Relaxed structures from a DFT study of an adlayer of atomic H on Co/Si-terminated CoSi(100)

They can include metastable forms and reference structures, such as a clean host or a free molecule. Learned potentials proposed many of the starting structures, and made any amorphous part.

A slab (Co48H21Si48), relaxed in rev-vdW-DF2 with the first 48 atoms held:
117
Lattice="12.4992 0 0 -3.1248 9.3744 0 0 0 22.5" pbc="T T F"
Co 0 2.219 6
Co 6.25 2.219 6
Co 3.125 5.344 6
Co 9.374 5.344 6
Co 0 8.469 6
Co 6.25 8.469 6
Si 0.983 0 6.055
Si 7.232 0 6.055
Si 4.107 3.125 6.055
Si 10.357 3.125 6.055
Si 0.983 6.25 6.055
Si 7.232 6.25 6.055
Si 4.687 0.58 6.874
Si 10.937 0.58 6.874
Co 2.468 1.562 6.929
Co 8.718 1.562 6.929
Si 1.562 3.704 6.874
Si 7.812 3.704 6.874
Co -0.657 4.687 6.929
Co 5.593 4.687 6.929
Si -1.562 6.829 6.874
Si 4.687 6.829 6.874
Co 2.468 7.812 6.929
Co 8.718 7.812 6.929
Co 4.687 2.468 8.21
Co 10.937 2.468 8.21
Co 1.562 5.593 8.21
Co 7.812 5.593 8.21
Co -1.562 8.718 8.21
Co 4.687 8.718 8.21
Si 0.58 1.562 8.264
Si 6.829 1.562 8.264
Si 3.704 4.687 8.264
Si 9.954 4.687 8.264
Si 0.58 7.812 8.264
Si 6.829 7.812 8.264
Co 5.344 0 9.139
Co 11.594 0 9.139
Si 3.125 0.983 9.084
Si 9.374 0.983 9.084
Co 2.219 3.125 9.139
Co 8.469 3.125 9.139
Si 0 4.107 9.084
Si 6.25 4.107 9.084
Co -0.906 6.25 9.139
Co 5.344 6.25 9.139
Si 3.125 7.232 9.084
Si 9.374 7.232 9.084
Co 0.006 2.208 10.419
Co 6.239 2.213 10.43
Co 3.127 5.331 10.414
Co 9.369 5.337 10.434
Co 0.003 8.456 10.42
Co 6.239 8.463 10.425
Si 0.997 0.011 10.47
Si 7.232 0.014 10.482
Si 4.114 3.131 10.478
Si 10.367 3.142 10.474
Si 0.994 6.254 10.481
Si 7.236 6.269 10.469
Si 4.683 0.566 11.289
Si 10.928 0.575 11.273
Si 1.558 3.691 11.277
Si 7.807 3.698 11.288
Co 5.631 4.681 11.349
Si -1.564 6.823 11.276
Si 4.676 6.818 11.285
Co 2.502 1.552 11.361
Co 8.728 1.578 11.362
Co -0.65 4.7 11.376
Co 2.496 7.797 11.36
Co 8.73 7.833 11.359
Co 10.969 2.438 12.598
Co 1.62 5.564 12.626
Co 7.82 5.601 12.622
Co -1.539 8.679 12.603
Co 4.729 8.732 12.649
Si 0.576 1.496 12.735
Si 6.816 1.504 12.724
Co 4.723 2.479 12.655
Si 3.7 4.62 12.713
Si 9.94 4.632 12.736
Si 0.574 7.742 12.749
Si 6.811 7.757 12.704
Si 3.183 0.913 13.53
Si 9.404 0.933 13.515
Co 2.128 3.02 13.482
Si 0.067 4.027 13.513
Si 6.272 4.072 13.535
Co 5.252 6.164 13.476
Si 3.179 7.18 13.533
Si 9.399 7.171 13.51
Co 2.124 9.275 13.478
Co 8.43 3.082 13.571
Co -0.958 6.183 13.578
Co 8.427 9.325 13.568
H 5.103 2.945 14.133
H 11.412 2.946 14.083
H 2.046 6.05 14.11
H 8.206 6.091 14.1
H -1.08 9.196 14.092
H 5.092 9.189 14.124
H 0.003 0.879 14.361
H 9.386 4.024 14.354
H -0.011 7.116 14.367
H 10.569 0.317 14.7
H 4.504 0.417 14.709
H 2.512 1.979 14.659
H 8.759 1.973 14.686
H 1.378 3.539 14.712
H 7.446 3.45 14.702
H -0.614 5.065 14.677
H 5.639 5.138 14.672
H -1.932 6.552 14.712
H 4.462 6.656 14.696
H 2.537 8.249 14.668
H 8.746 8.217 14.677

A slab (Co48H24Si48), relaxed in rev-vdW-DF2 with the first 48 atoms held:
120
Lattice="12.4992 0 0 -3.1248 9.3744 0 0 0 22.5" pbc="T T F"
Co 0 2.219 6
Co 6.25 2.219 6
Co 3.125 5.344 6
Co 9.374 5.344 6
Co 0 8.469 6
Co 6.25 8.469 6
Si 0.983 0 6.055
Si 7.232 0 6.055
Si 4.107 3.125 6.055
Si 10.357 3.125 6.055
Si 0.983 6.25 6.055
Si 7.232 6.25 6.055
Si 4.687 0.58 6.874
Si 10.937 0.58 6.874
Co 2.468 1.562 6.929
Co 8.718 1.562 6.929
Si 1.562 3.704 6.874
Si 7.812 3.704 6.874
Co -0.657 4.687 6.929
Co 5.593 4.687 6.929
Si -1.562 6.829 6.874
Si 4.687 6.829 6.874
Co 2.468 7.812 6.929
Co 8.718 7.812 6.929
Co 4.687 2.468 8.21
Co 10.937 2.468 8.21
Co 1.562 5.593 8.21
Co 7.812 5.593 8.21
Co -1.562 8.718 8.21
Co 4.687 8.718 8.21
Si 0.58 1.562 8.264
Si 6.829 1.562 8.264
Si 3.704 4.687 8.264
Si 9.954 4.687 8.264
Si 0.58 7.812 8.264
Si 6.829 7.812 8.264
Co 5.344 0 9.139
Co 11.594 0 9.139
Si 3.125 0.983 9.084
Si 9.374 0.983 9.084
Co 2.219 3.125 9.139
Co 8.469 3.125 9.139
Si 0 4.107 9.084
Si 6.25 4.107 9.084
Co -0.906 6.25 9.139
Co 5.344 6.25 9.139
Si 3.125 7.232 9.084
Si 9.374 7.232 9.084
Co 0.006 2.215 10.425
Co 6.256 2.215 10.425
Co 3.131 5.34 10.425
Co 9.381 5.34 10.425
Co 0.007 8.465 10.425
Co 6.256 8.465 10.425
Si 0.994 0.019 10.471
Si 7.244 0.02 10.47
Si 4.119 3.144 10.47
Si 10.369 3.144 10.47
Si 0.994 6.269 10.47
Si 7.244 6.269 10.47
Si 4.681 0.583 11.271
Si 10.931 0.584 11.27
Si 1.557 3.708 11.271
Si 7.806 3.708 11.27
Si -1.568 6.833 11.271
Si 4.682 6.833 11.271
Co 2.476 1.583 11.372
Co 8.726 1.584 11.372
Co -0.649 4.708 11.372
Co 5.601 4.708 11.372
Co 2.476 7.833 11.372
Co 8.726 7.833 11.372
Co 4.726 2.448 12.604
Co 10.975 2.447 12.604
Co 1.602 5.572 12.603
Co 7.851 5.572 12.603
Co -1.523 8.696 12.603
Co 4.726 8.697 12.603
Si 0.575 1.515 12.724
Si 6.824 1.516 12.724
Si 3.7 4.64 12.723
Si 9.95 4.64 12.724
Si 0.575 7.765 12.725
Si 6.824 7.765 12.725
Si 3.159 0.934 13.517
Si 9.409 0.933 13.517
Si 0.035 4.058 13.517
Si 6.285 4.057 13.517
Si 3.16 7.183 13.516
Si 9.409 7.183 13.517
Co 2.171 3.085 13.576
Co 8.421 3.086 13.576
Co -0.953 6.209 13.575
Co 5.297 6.21 13.575
Co 2.172 9.334 13.575
Co 8.421 9.334 13.576
H 5.15 2.962 14.09
H 11.399 2.963 14.09
H 2.027 6.087 14.089
H 8.276 6.088 14.089
H -1.1 9.211 14.089
H 5.15 9.212 14.089
H 0.018 0.9 14.343
H 6.268 0.9 14.343
H 3.143 4.025 14.343
H 9.391 4.026 14.344
H 0.02 7.15 14.341
H 6.269 7.15 14.342
H 4.333 0.331 14.717
H 10.583 0.331 14.719
H 2.505 1.98 14.685
H 8.755 1.979 14.685
H 1.207 3.457 14.718
H 7.458 3.458 14.719
H -0.619 5.108 14.686
H 5.631 5.106 14.684
H -1.917 6.58 14.718
H 4.333 6.581 14.717
H 2.506 8.231 14.685
H 8.755 8.232 14.686

A slab (Co48H24Si48), relaxed in rev-vdW-DF2 with the first 48 atoms held:
120
Lattice="12.4992 0 0 -3.1248 9.3744 0 0 0 22.5" pbc="T T F"
Co 0 2.219 6
Co 6.25 2.219 6
Co 3.125 5.344 6
Co 9.374 5.344 6
Co 0 8.469 6
Co 6.25 8.469 6
Si 0.983 0 6.055
Si 7.232 0 6.055
Si 4.107 3.125 6.055
Si 10.357 3.125 6.055
Si 0.983 6.25 6.055
Si 7.232 6.25 6.055
Si 4.687 0.58 6.874
Si 10.937 0.58 6.874
Co 2.468 1.562 6.929
Co 8.718 1.562 6.929
Si 1.562 3.704 6.874
Si 7.812 3.704 6.874
Co -0.657 4.687 6.929
Co 5.593 4.687 6.929
Si -1.562 6.829 6.874
Si 4.687 6.829 6.874
Co 2.468 7.812 6.929
Co 8.718 7.812 6.929
Co 4.687 2.468 8.21
Co 10.937 2.468 8.21
Co 1.562 5.593 8.21
Co 7.812 5.593 8.21
Co -1.562 8.718 8.21
Co 4.687 8.718 8.21
Si 0.58 1.562 8.264
Si 6.829 1.562 8.264
Si 3.704 4.687 8.264
Si 9.954 4.687 8.264
Si 0.58 7.812 8.264
Si 6.829 7.812 8.264
Co 5.344 0 9.139
Co 11.594 0 9.139
Si 3.125 0.983 9.084
Si 9.374 0.983 9.084
Co 2.219 3.125 9.139
Co 8.469 3.125 9.139
Si 0 4.107 9.084
Si 6.25 4.107 9.084
Co -0.906 6.25 9.139
Co 5.344 6.25 9.139
Si 3.125 7.232 9.084
Si 9.374 7.232 9.084
Co 0.005 2.22 10.422
Co 6.254 2.205 10.419
Co 3.133 5.341 10.422
Co 9.39 5.349 10.412
Co -0.001 8.465 10.432
Co 6.267 8.471 10.427
Si 0.985 0.008 10.492
Si 7.251 0.012 10.473
Si 4.114 3.132 10.465
Si 10.365 3.152 10.472
Si 0.991 6.268 10.474
Si 7.244 6.276 10.462
Si 4.683 0.578 11.27
Si 10.936 0.583 11.28
Si 1.555 3.709 11.269
Si 7.805 3.698 11.254
Si -1.569 6.835 11.283
Si 4.692 6.833 11.271
Co 2.472 1.573 11.379
Co 8.722 1.584 11.371
Co -0.66 4.709 11.377
Co 5.573 4.704 11.354
Co 2.488 7.832 11.37
Co 8.729 7.816 11.413
Co 7.796 5.54 12.519
Co 4.727 2.437 12.597
Co 10.97 2.472 12.601
Co 1.614 5.575 12.598
Co 4.76 8.686 12.613
Si 0.574 1.533 12.715
Si 6.831 1.51 12.726
Si 3.702 4.636 12.723
Si 0.584 7.779 12.709
Co -1.546 8.676 12.65
Si 9.913 4.719 12.75
Si 6.862 7.754 12.762
Si 3.164 0.935 13.525
Si 9.418 0.95 13.509
Si 6.274 4.033 13.486
Si 0.033 4.066 13.504
Si 3.184 7.186 13.518
Co 11.558 0.018 13.58
Co 2.172 3.092 13.572
Co 8.414 3.102 13.578
Co -0.904 6.224 13.576
Co 5.338 6.189 13.579
Co 2.184 9.335 13.572
Si 9.376 7.131 13.664
H 5.139 2.949 14.088
H 11.382 2.981 14.086
H 2.058 6.093 14.088
H -1.075 9.218 14.116
H 5.174 9.206 14.096
H 0.028 0.944 14.344
H 6.284 0.895 14.341
H 3.144 4.032 14.34
H 0.099 7.126 14.323
H 9.325 4.069 14.364
H 6.349 7.046 14.376
H 4.347 0.334 14.716
H 10.61 0.329 14.735
H 2.513 1.99 14.685
H 8.765 1.996 14.681
H 1.199 3.459 14.71
H 7.463 3.472 14.717
H -0.622 5.122 14.682
H 5.632 5.088 14.677
H 4.364 6.577 14.711
H 2.517 8.231 14.683
H -1.655 6.674 14.783
H 8.807 8.526 14.755
H 8.684 6.512 14.861

A slab (Co48H24Si48), relaxed in rev-vdW-DF2 with the first 48 atoms held:
120
Lattice="12.4992 0 0 -3.1248 9.3744 0 0 0 22.5" pbc="T T F"
Co 0 2.219 6
Co 6.25 2.219 6
Co 3.125 5.344 6
Co 9.374 5.344 6
Co 0 8.469 6
Co 6.25 8.469 6
Si 0.983 0 6.055
Si 7.232 0 6.055
Si 4.107 3.125 6.055
Si 10.357 3.125 6.055
Si 0.983 6.25 6.055
Si 7.232 6.25 6.055
Si 4.687 0.58 6.874
Si 10.937 0.58 6.874
Co 2.468 1.562 6.929
Co 8.718 1.562 6.929
Si 1.562 3.704 6.874
Si 7.812 3.704 6.874
Co -0.657 4.687 6.929
Co 5.593 4.687 6.929
Si -1.562 6.829 6.874
Si 4.687 6.829 6.874
Co 2.468 7.812 6.929
Co 8.718 7.812 6.929
Co 4.687 2.468 8.21
Co 10.937 2.468 8.21
Co 1.562 5.593 8.21
Co 7.812 5.593 8.21
Co -1.562 8.718 8.21
Co 4.687 8.718 8.21
Si 0.58 1.562 8.264
Si 6.829 1.562 8.264
Si 3.704 4.687 8.264
Si 9.954 4.687 8.264
Si 0.58 7.812 8.264
Si 6.829 7.812 8.264
Co 5.344 0 9.139
Co 11.594 0 9.139
Si 3.125 0.983 9.084
Si 9.374 0.983 9.084
Co 2.219 3.125 9.139
Co 8.469 3.125 9.139
Si 0 4.107 9.084
Si 6.25 4.107 9.084
Co -0.906 6.25 9.139
Co 5.344 6.25 9.139
Si 3.125 7.232 9.084
Si 9.374 7.232 9.084
Co 0.005 2.222 10.43
Co 6.255 2.222 10.43
Co 3.127 5.339 10.417
Co 9.376 5.339 10.417
Co 0.008 8.465 10.423
Co 6.258 8.465 10.423
Si 0.993 0.023 10.466
Si 7.243 0.023 10.466
Si 4.118 3.122 10.5
Si 10.368 3.122 10.5
Si 0.981 6.26 10.465
Si 7.231 6.26 10.465
Si 4.699 0.576 11.284
Si 10.949 0.576 11.285
Si 1.564 3.7 11.272
Si 7.814 3.7 11.272
Si -1.572 6.83 11.264
Si 4.678 6.831 11.264
Co 2.517 1.568 11.382
Co 8.767 1.568 11.382
Co -0.671 4.696 11.396
Co 5.578 4.697 11.396
Co 2.449 7.811 11.358
Co 8.699 7.811 11.358
Co 1.583 5.572 12.591
Co 7.833 5.572 12.592
Co -1.568 8.709 12.56
Co 4.681 8.709 12.56
Si 0.637 1.558 12.692
Si 6.887 1.558 12.692
Co 4.751 2.39 12.701
Co 11 2.391 12.702
Si 3.692 4.636 12.726
Si 9.942 4.636 12.726
Si 0.534 7.849 12.761
Si 6.784 7.849 12.762
Si 0.034 4.081 13.529
Si 6.284 4.081 13.528
Si 3.117 7.127 13.473
Si 9.367 7.127 13.473
Co 2.294 9.274 13.526
Co 8.544 9.275 13.526
Co 2.17 3.13 13.57
Co 8.419 3.13 13.57
Co -0.979 6.241 13.578
Co 5.27 6.241 13.578
Si 3.223 0.856 13.687
Si 9.473 0.855 13.686
H 0.775 0.044 13.883
H 7.024 0.044 13.883
H 1.954 6.051 14.083
H 8.204 6.052 14.084
H 5.198 2.953 14.15
H 11.446 2.953 14.152
H 3.187 4.011 14.341
H 9.438 4.011 14.34
H -0.081 7.207 14.377
H 6.166 7.207 14.377
H 1.262 3.448 14.746
H 7.514 3.447 14.747
H -0.613 5.131 14.687
H 5.634 5.129 14.686
H -1.961 6.612 14.707
H 4.287 6.611 14.707
H 2.333 8.198 14.657
H 8.582 8.198 14.657
H 5.206 0.576 14.822
H 11.458 0.578 14.822
H 2.401 2.262 14.756
H 8.646 2.262 14.756
H 2.811 0.395 15.064
H 9.06 0.396 15.062

A slab (Co48H28Si48), relaxed in rev-vdW-DF2 with the first 48 atoms held:
124
Lattice="12.4992 0 0 -3.1248 9.3744 0 0 0 22.5" pbc="T T F"
Co 0 2.219 6
Co 6.25 2.219 6
Co 3.125 5.344 6
Co 9.374 5.344 6
Co 0 8.469 6
Co 6.25 8.469 6
Si 0.983 0 6.055
Si 7.232 0 6.055
Si 4.107 3.125 6.055
Si 10.357 3.125 6.055
Si 0.983 6.25 6.055
Si 7.232 6.25 6.055
Si 4.687 0.58 6.874
Si 10.937 0.58 6.874
Co 2.468 1.562 6.929
Co 8.718 1.562 6.929
Si 1.562 3.704 6.874
Si 7.812 3.704 6.874
Co -0.657 4.687 6.929
Co 5.593 4.687 6.929
Si -1.562 6.829 6.874
Si 4.687 6.829 6.874
Co 2.468 7.812 6.929
Co 8.718 7.812 6.929
Co 4.687 2.468 8.21
Co 10.937 2.468 8.21
Co 1.562 5.593 8.21
Co 7.812 5.593 8.21
Co -1.562 8.718 8.21
Co 4.687 8.718 8.21
Si 0.58 1.562 8.264
Si 6.829 1.562 8.264
Si 3.704 4.687 8.264
Si 9.954 4.687 8.264
Si 0.58 7.812 8.264
Si 6.829 7.812 8.264
Co 5.344 0 9.139
Co 11.594 0 9.139
Si 3.125 0.983 9.084
Si 9.374 0.983 9.084
Co 2.219 3.125 9.139
Co 8.469 3.125 9.139
Si 0 4.107 9.084
Si 6.25 4.107 9.084
Co -0.906 6.25 9.139
Co 5.344 6.25 9.139
Si 3.125 7.232 9.084
Si 9.374 7.232 9.084
Co 0.013 2.219 10.427
Co 6.274 2.221 10.41
Si 4.112 3.157 10.445
Co 3.148 5.366 10.421
Co 0.026 8.45 10.423
Co 6.279 8.467 10.433
Si 0.998 0.004 10.459
Si 7.251 0.035 10.479
Si 10.362 3.146 10.488
Co 9.368 5.349 10.455
Si 7.206 6.235 10.48
Si 0.979 6.253 10.457
Si 4.691 0.57 11.243
Si 10.941 0.592 11.268
Si 1.578 3.699 11.281
Si 7.786 3.707 11.336
Si -1.487 6.839 11.271
Si 4.781 6.844 11.297
Co 2.445 1.574 11.351
Co 8.718 1.591 11.394
Co -0.637 4.709 11.389
Co 5.589 4.686 11.413
Co 2.478 7.831 11.404
Co 8.723 7.811 11.407
H 2.901 6.239 11.809
H 9.059 6.233 11.832
Co 4.643 2.391 12.479
Co 11.017 2.442 12.605
Co 1.662 5.536 12.623
Co -1.512 8.684 12.601
Co 4.729 8.727 12.61
Si 0.597 1.513 12.724
H 5.681 3.54 12.711
Co 7.838 5.522 12.748
Si 6.795 1.643 12.814
Si 10.017 4.599 12.81
Si 0.595 7.775 12.754
Si 6.841 7.788 12.757
Si 3.832 4.6 12.93
Si 3.145 0.906 13.494
Si 9.441 0.903 13.487
Si 0.096 4.045 13.543
Co 5.286 0.023 13.62
Co 2.249 3.062 13.62
Co 8.55 3.054 13.64
Co -0.913 6.203 13.61
Si 3.19 7.314 13.631
Co 8.441 9.354 13.605
Co 5.291 6.328 13.666
Si 9.505 7.277 13.661
H 11.479 2.951 14.107
H 2.134 6.146 14.12
H 8.407 6.147 14.143
H -1.115 9.185 14.091
H 5.123 9.246 14.091
H 0.047 0.942 14.341
H 0.109 7.129 14.345
H 6.16 1.034 14.399
H 9.573 3.94 14.398
H 6.325 7.223 14.396
H 3.275 3.858 14.48
Si 6.798 4.549 14.619
H 4.309 0.393 14.74
H 10.59 0.369 14.732
H 2.486 1.937 14.698
H 8.851 1.953 14.704
H 1.273 3.46 14.746
H -0.559 5.1 14.709
H 5.204 5.4 14.835
H -1.829 6.59 14.801
H 4.44 6.802 14.832
H 8.784 8.301 14.777
H 2.516 8.354 14.777
H 7.876 3.151 14.965
H 5.774 3.496 14.979
H 7.296 5.105 15.923

A slab (Co48H28Si48), relaxed in rev-vdW-DF2 with the first 48 atoms held:
124
Lattice="12.4992 0 0 -3.1248 9.3744 0 0 0 22.5" pbc="T T F"
Co 0 2.219 6
Co 6.25 2.219 6
Co 3.125 5.344 6
Co 9.374 5.344 6
Co 0 8.469 6
Co 6.25 8.469 6
Si 0.983 0 6.055
Si 7.232 0 6.055
Si 4.107 3.125 6.055
Si 10.357 3.125 6.055
Si 0.983 6.25 6.055
Si 7.232 6.25 6.055
Si 4.687 0.58 6.874
Si 10.937 0.58 6.874
Co 2.468 1.562 6.929
Co 8.718 1.562 6.929
Si 1.562 3.704 6.874
Si 7.812 3.704 6.874
Co -0.657 4.687 6.929
Co 5.593 4.687 6.929
Si -1.562 6.829 6.874
Si 4.687 6.829 6.874
Co 2.468 7.812 6.929
Co 8.718 7.812 6.929
Co 4.687 2.468 8.21
Co 10.937 2.468 8.21
Co 1.562 5.593 8.21
Co 7.812 5.593 8.21
Co -1.562 8.718 8.21
Co 4.687 8.718 8.21
Si 0.58 1.562 8.264
Si 6.829 1.562 8.264
Si 3.704 4.687 8.264
Si 9.954 4.687 8.264
Si 0.58 7.812 8.264
Si 6.829 7.812 8.264
Co 5.344 0 9.139
Co 11.594 0 9.139
Si 3.125 0.983 9.084
Si 9.374 0.983 9.084
Co 2.219 3.125 9.139
Co 8.469 3.125 9.139
Si 0 4.107 9.084
Si 6.25 4.107 9.084
Co -0.906 6.25 9.139
Co 5.344 6.25 9.139
Si 3.125 7.232 9.084
Si 9.374 7.232 9.084
Co 0.013 2.218 10.426
Co 6.274 2.221 10.41
Si 4.112 3.156 10.444
Co 3.148 5.366 10.42
Co 0.027 8.449 10.423
Co 6.28 8.467 10.433
Si 0.999 0.003 10.458
Si 7.252 0.034 10.479
Si 10.362 3.145 10.488
Co 9.368 5.348 10.456
Si 7.207 6.236 10.48
Si 0.98 6.252 10.456
Si 4.692 0.57 11.243
Si 10.941 0.592 11.268
Co 2.446 1.573 11.35
Si 1.578 3.698 11.28
Si 7.786 3.707 11.336
Si -1.487 6.839 11.27
Si 4.78 6.844 11.296
Co 8.717 1.591 11.394
Co -0.637 4.708 11.388
Co 5.59 4.685 11.411
Co 2.479 7.831 11.404
Co 8.723 7.81 11.406
H 2.901 6.239 11.809
H 9.058 6.233 11.832
Co 4.642 2.39 12.478
Co 11.017 2.441 12.605
Co 1.662 5.535 12.623
Co -1.512 8.684 12.6
Co 4.729 8.726 12.61
Si 0.597 1.513 12.722
H 5.681 3.539 12.711
Co 7.838 5.521 12.748
Si 6.794 1.645 12.815
Si 10.017 4.6 12.807
Si 0.595 7.776 12.754
Si 6.841 7.787 12.758
Si 3.83 4.599 12.927
Si 3.144 0.906 13.494
Si 9.441 0.902 13.487
Si 0.096 4.045 13.543
Co 5.286 0.022 13.62
Co 2.248 3.062 13.619
Co 8.551 3.055 13.642
Co -0.912 6.203 13.608
Si 3.19 7.313 13.632
Co 8.441 9.354 13.604
Co 5.29 6.325 13.662
Si 9.506 7.277 13.66
H 11.481 2.952 14.108
H 2.134 6.145 14.119
H 8.407 6.147 14.142
H -1.115 9.185 14.091
H 5.122 9.245 14.09
H 0.046 0.943 14.34
H 0.11 7.128 14.344
H 6.16 1.033 14.401
H 9.579 3.94 14.394
H 6.318 7.218 14.4
H 3.274 3.857 14.478
Si 6.798 4.548 14.619
H 4.308 0.393 14.739
H 10.589 0.367 14.731
H 2.485 1.937 14.698
H 8.853 1.951 14.703
H 1.274 3.46 14.745
H -0.559 5.1 14.708
H 5.18 5.372 14.807
H -1.829 6.59 14.799
H 4.44 6.791 14.833
H 8.784 8.301 14.776
H 2.515 8.354 14.778
H 7.891 3.163 14.973
H 5.778 3.494 14.984
H 7.286 5.112 15.924

A slab (Co48H28Si48), relaxed in rev-vdW-DF2 with the first 48 atoms held:
124
Lattice="12.4992 0 0 -3.1248 9.3744 0 0 0 22.5" pbc="T T F"
Co 0 2.219 6
Co 6.25 2.219 6
Co 3.125 5.344 6
Co 9.374 5.344 6
Co 0 8.469 6
Co 6.25 8.469 6
Si 0.983 0 6.055
Si 7.232 0 6.055
Si 4.107 3.125 6.055
Si 10.357 3.125 6.055
Si 0.983 6.25 6.055
Si 7.232 6.25 6.055
Si 4.687 0.58 6.874
Si 10.937 0.58 6.874
Co 2.468 1.562 6.929
Co 8.718 1.562 6.929
Si 1.562 3.704 6.874
Si 7.812 3.704 6.874
Co -0.657 4.687 6.929
Co 5.593 4.687 6.929
Si -1.562 6.829 6.874
Si 4.687 6.829 6.874
Co 2.468 7.812 6.929
Co 8.718 7.812 6.929
Co 4.687 2.468 8.21
Co 10.937 2.468 8.21
Co 1.562 5.593 8.21
Co 7.812 5.593 8.21
Co -1.562 8.718 8.21
Co 4.687 8.718 8.21
Si 0.58 1.562 8.264
Si 6.829 1.562 8.264
Si 3.704 4.687 8.264
Si 9.954 4.687 8.264
Si 0.58 7.812 8.264
Si 6.829 7.812 8.264
Co 5.344 0 9.139
Co 11.594 0 9.139
Si 3.125 0.983 9.084
Si 9.374 0.983 9.084
Co 2.219 3.125 9.139
Co 8.469 3.125 9.139
Si 0 4.107 9.084
Si 6.25 4.107 9.084
Co -0.906 6.25 9.139
Co 5.344 6.25 9.139
Si 3.125 7.232 9.084
Si 9.374 7.232 9.084
Co 0.022 2.221 10.43
Co 6.274 2.217 10.411
Si 4.113 3.153 10.442
Co 3.149 5.366 10.417
Co 9.374 5.354 10.448
Co 0.03 8.446 10.424
Co 6.278 8.472 10.433
Si 7.213 0.024 10.471
Si 10.364 3.146 10.492
Si 0.983 6.249 10.459
Si 7.208 6.24 10.493
Si -2.118 9.372 10.46
Si 4.693 0.559 11.25
Si 11.015 0.602 11.275
Si 1.589 3.697 11.285
Si 7.784 3.713 11.334
Si -1.485 6.836 11.273
Si 4.787 6.818 11.312
Co 2.444 1.568 11.359
Co 8.721 1.573 11.391
Co -0.624 4.707 11.385
Co 5.588 4.676 11.401
Co 2.483 7.819 11.412
Co 8.708 7.82 11.429
H 9.114 0.02 11.818
H 2.917 6.224 11.815
H 9.071 6.224 11.838
Co 4.632 2.386 12.475
Co 11.017 2.442 12.62
Co 1.678 5.527 12.633
Co -1.506 8.677 12.606
Co 4.731 8.689 12.616
Si 0.602 1.51 12.748
Co 7.853 5.545 12.736
Si 6.779 1.687 12.834
H 5.645 3.541 12.751
Si 10.028 4.603 12.801
Si 0.604 7.768 12.76
Si 6.871 7.729 12.887
Si 3.852 4.579 12.962
Si 3.156 0.896 13.503
Co 8.544 3.1 13.544
Si 0.102 4.044 13.543
Co 5.306 0.005 13.62
Co 2.253 3.053 13.633
Co -0.908 6.197 13.613
Co 8.423 9.36 13.646
Si 9.439 1.044 13.662
Co 5.3 6.279 13.695
Si 3.207 7.268 13.663
Si 9.516 7.282 13.677
H 11.464 2.956 14.108
H 2.113 6.123 14.133
H 8.407 6.164 14.148
H -1.107 9.177 14.098
H 5.195 9.303 14.107
H 0.113 7.124 14.349
H 0.068 0.942 14.351
H 6.201 0.996 14.4
H 3.269 3.844 14.506
H 9.393 3.939 14.48
H 6.28 7.182 14.498
H 4.335 0.394 14.74
H 2.492 1.924 14.707
Si 6.985 4.358 14.687
H -0.556 5.094 14.712
H 5.399 5.202 14.749
H 10.591 0.39 14.81
H 8.554 2.145 14.779
H 1.269 3.451 14.752
H -1.823 6.576 14.808
H 2.522 8.329 14.78
H 8.794 8.308 14.801
H 4.403 6.67 14.871
H 5.944 3.366 15.164
H 7.481 5.01 15.946
